Relaxed structures from a DFT study of gaseous PtCl2(CO); name: carbonyldichloroplatinum

They can include metastable forms and fragments. An ion may have rearranged or come apart. Learned potentials proposed many of the starting structures.

The cation of PtCl2(CO) (1 C, 2 Cl, 1 O and 1 Pt atoms, charge +1, doublet), relaxed in ωB97X-D3(BJ):
5
pbc="F F F"
Pt -0.138 0.417 0.763
Cl -1.169 -1.247 1.722
Cl 0.831 2.273 0.155
C 0.151 -0.457 -0.836
O 0.326 -0.986 -1.803

The anion of PtCl2(CO) (1 C, 2 Cl, 1 O and 1 Pt atoms, charge -1, doublet), relaxed in ωB97X-D3(BJ):
5
pbc="F F F"
Pt -0.088 -0.551 -0.228
Cl -0.926 -2.186 -1.649
Cl -1.108 1.449 -1.137
C 0.789 0.352 1.094
O 1.333 0.937 1.919
